Relaxed structures: I-42d ZnSiAs2(101) on F-43m LiZnP(110)

2 cells of ZnSiAs2(101) on 3 of LiZnP(110), with [010] along [001]; the film is strained by +1.8% and −1.5% in the plane and −0.2% along its normal. The learned potential PET-MAD placed the film on the substrate, for up to three pairs of terminations. DFT then relaxed up to 6 Å on each side of the interface, with the rest of the substrate held and the rest of the film rigid, and the same atoms of each slab alone.

The interface (40 As, 33 Li, 33 P, 20 Si and 53 Zn atoms), relaxed in r2SCAN+rVV10:
179
Lattice="0 5.6894 0 -12.0691 0 0 0 0 60.48" pbc="T T F"
Li -12.067 5.625 6.761
Li -8.044 5.625 6.761
Li -4.021 5.625 6.761
P -10.056 1.413 6.952
P -6.033 1.413 6.952
P -2.01 1.413 6.952
Zn -8.046 2.505 7.394
Zn -4.023 2.505 7.394
Zn 0 2.505 7.394
Zn -10.056 0.046 8.948
Zn -6.033 0.046 8.948
Zn -2.01 0.046 8.948
P -8.045 4.304 8.947
P -4.022 4.304 8.947
P 0.001 4.304 8.947
Li -10.057 2.892 9.05
Li -6.034 2.892 9.05
Li -2.011 2.892 9.05
P -10.057 1.417 11.004
P -6.034 1.417 11.004
P -2.011 1.417 11.004
Zn -8.046 2.832 10.998
Zn -4.023 2.832 10.998
Zn 0 2.832 10.998
Li -12.067 5.682 10.988
Li -8.044 5.682 10.988
Li -4.021 5.682 10.988
Zn -10.058 0 12.993
Zn -6.035 0 12.993
Zn -2.011 0 12.993
Li -10.058 2.845 12.993
Li -6.035 2.845 12.993
Li -2.011 2.845 12.993
P -8.046 4.267 12.993
P -4.023 4.267 12.993
P 0 4.267 12.993
Li -8.046 0 15.004
Li -4.023 0 15.004
Li 0 0 15.004
P -10.058 1.422 15.004
P -6.035 1.422 15.004
P -2.011 1.422 15.004
Zn -8.046 2.845 15.004
Zn -4.023 2.845 15.004
Zn 0 2.845 15.004
Zn -10.058 0 17.016
Zn -6.035 0 17.016
Zn -2.011 0 17.016
Li -10.058 2.845 17.016
Li -6.035 2.845 17.016
Li -2.011 2.845 17.016
P -8.046 4.267 17.016
P -4.023 4.267 17.016
P 0 4.267 17.016
Li -8.046 0 19.027
Li -4.023 0 19.027
Li 0 0 19.027
P -10.058 1.422 19.027
P -6.035 1.422 19.027
P -2.011 1.422 19.027
Zn -8.046 2.845 19.027
Zn -4.023 2.845 19.027
Zn 0 2.845 19.027
Zn -10.058 0 21.039
Zn -6.035 0 21.039
Zn -2.011 0 21.039
Li -10.058 2.845 21.039
Li -6.035 2.845 21.039
Li -2.011 2.845 21.039
P -8.046 4.267 21.039
P -4.023 4.267 21.039
P 0 4.267 21.039
Li -4.041 0.014 23.027
P -2.004 1.417 23.001
Zn -12.05 2.833 23.041
Zn -4.045 2.832 23.018
P -10.047 1.415 23.052
P -6.054 1.415 23.061
Zn -8.044 2.839 23.054
Li -12.047 5.683 23.05
Li -8.054 5.663 23.071
Li -2.046 2.901 24.943
Li -10.028 2.865 25.029
P -4.048 4.261 24.988
Zn -2.021 5.668 24.975
Zn -6.068 0.011 25.115
Zn -10.046 0.05 25.144
Li -6.012 2.842 25.069
P -12.055 4.297 25.092
P -8.044 4.282 25.137
Zn -12.035 2.519 26.657
P -2.002 1.425 26.848
Zn -8.061 2.565 26.819
Li -4.028 0.051 26.865
Zn -4.008 2.848 27.002
P -6.031 1.434 27.145
P -10.056 1.424 27.162
Li -8.119 5.537 27.425
Li -11.943 5.553 27.42
Zn -2.378 0.449 28.914
As -3.935 4.36 28.953
Zn -5.791 0.329 29.31
As -7.731 4.552 29.96
As -1.325 2.002 30.343
Si -3.309 3.188 30.838
Si -9.351 0.123 31.059
As -11.352 4.699 31.053
As -5.194 1.801 31.234
Si -6.974 3.219 31.806
Si -0.992 0.39 31.988
As -8.842 1.891 32.435
As -2.811 4.68 32.585
Zn -10.75 3.302 33.074
Zn -4.705 0.393 33.162
As -6.511 4.547 33.727
As -0.424 1.737 33.81
Zn -8.319 0.386 34.378
Zn -2.265 3.212 34.419
As -4.143 1.812 35.075
As -10.178 4.657 35.075
Si -11.977 0.39 35.63
Si -5.943 3.235 35.63
As -7.772 1.88 36.248
As -1.737 4.725 36.248
Si -3.556 0.392 36.874
Si -9.591 3.237 36.874
As -11.383 1.805 37.429
As -5.349 4.649 37.429
Zn -7.194 0.403 38.112
Zn -1.159 3.248 38.112
As -2.973 1.736 38.731
As -9.008 4.581 38.731
Zn -10.835 0.394 39.348
Zn -4.801 3.238 39.348
As -6.657 1.812 40.038
As -0.622 4.657 40.038
Si -2.422 0.39 40.593
Si -8.457 3.235 40.593
As -10.286 1.88 41.211
As -4.251 4.725 41.211
Si -6.07 0.392 41.837
Si -0.035 3.237 41.837
As -1.828 1.805 42.392
As -7.863 4.649 42.392
Zn -9.708 0.403 43.075
Zn -3.673 3.248 43.075
As -5.487 1.736 43.694
As -11.522 4.581 43.694
Zn -1.28 0.394 44.312
Zn -7.315 3.238 44.312
As -9.171 1.812 45.002
As -3.136 4.657 45.002
Si -4.936 0.39 45.556
Si -10.97 3.235 45.556
As -0.731 1.88 46.174
As -6.765 4.725 46.174
Si -8.584 0.392 46.801
Si -2.549 3.237 46.801
As -4.342 1.805 47.355
As -10.377 4.649 47.355
Zn -0.152 0.403 48.039
Zn -6.187 3.248 48.039
As -1.974 4.589 48.636
As -8.01 1.723 48.669
Zn -3.721 0.46 49.319
Zn -9.851 3.221 49.265
As -11.72 1.81 49.94
As -5.626 4.722 49.914
Si -1.444 3.277 50.515
Si -7.477 0.37 50.553
As -9.322 4.721 51.126
As -3.155 1.847 51.334
Si -5.156 2.921 51.262
Si -11.163 0.411 51.795
As -1.055 4.821 52.303
As -6.73 1.656 52.401
Zn -8.865 2.812 52.564
Zn -11.842 3.139 53.271
As -10.43 1.407 53.803

The strained slab of I-42d ZnSiAs2(101) alone (40 As, 20 Si and 20 Zn atoms), relaxed in r2SCAN+rVV10:
80
Lattice="0 5.6894 0 -12.0691 0 0 0 0 38.4" pbc="T T F"
As -4.056 4.21 6.597
Zn -2.643 0.263 7.12
Zn -5.618 5.605 7.858
As -7.763 4.46 8.031
As -1.374 1.954 8.113
Si -3.336 3.232 8.617
As -11.336 4.677 9.068
Si -9.315 0.031 9.206
As -5.166 1.843 9.267
Si -0.992 0.404 9.892
Si -7.003 3.174 9.866
As -8.86 1.856 10.509
As -2.784 4.634 10.465
Zn -4.641 0.36 11.145
Zn -10.777 3.282 11.083
As -6.476 4.531 11.735
As -0.457 1.717 11.768
Zn -8.296 0.34 12.395
Zn -2.278 3.217 12.37
As -4.135 1.789 13.058
As -10.169 4.633 13.058
Si -11.969 0.367 13.613
Si -5.934 3.212 13.613
As -7.763 1.857 14.231
As -1.729 4.701 14.231
Si -3.548 0.369 14.857
Si -9.582 3.214 14.857
As -11.375 1.781 15.412
As -5.341 4.626 15.412
Zn -7.186 0.38 16.095
Zn -1.151 3.225 16.095
As -2.965 1.712 16.714
As -8.999 4.557 16.714
Zn -10.827 0.37 17.332
Zn -4.792 3.215 17.332
As -6.649 1.789 18.022
As -0.614 4.633 18.022
Si -2.414 0.367 18.576
Si -8.448 3.212 18.576
As -10.277 1.857 19.194
As -4.243 4.701 19.194
Si -6.062 0.369 19.82
Si -0.027 3.214 19.82
As -1.82 1.781 20.375
As -7.854 4.626 20.375
Zn -9.699 0.38 21.058
Zn -3.665 3.225 21.058
As -5.479 1.712 21.677
As -11.513 4.557 21.677
Zn -1.272 0.37 22.295
Zn -7.306 3.215 22.295
As -9.162 1.789 22.985
As -3.128 4.633 22.985
Si -4.928 0.367 23.54
Si -10.962 3.212 23.54
As -0.722 1.857 24.158
As -6.757 4.701 24.158
Si -8.575 0.369 24.784
Si -2.541 3.214 24.784
As -4.334 1.781 25.339
As -10.368 4.626 25.339
Zn -0.144 0.38 26.022
Zn -6.179 3.225 26.022
As -1.965 4.566 26.62
As -8.002 1.7 26.652
Zn -9.843 3.198 27.249
Zn -3.712 0.437 27.303
As -11.711 1.787 27.923
As -5.618 4.699 27.897
Si -7.469 0.347 28.536
Si -1.436 3.254 28.499
As -9.314 4.698 29.11
Si -5.148 2.898 29.245
As -3.147 1.824 29.317
Si -11.155 0.388 29.778
As -1.047 4.798 30.287
As -6.722 1.632 30.384
Zn -8.857 2.789 30.547
Zn -11.834 3.116 31.254
As -10.421 1.384 31.786
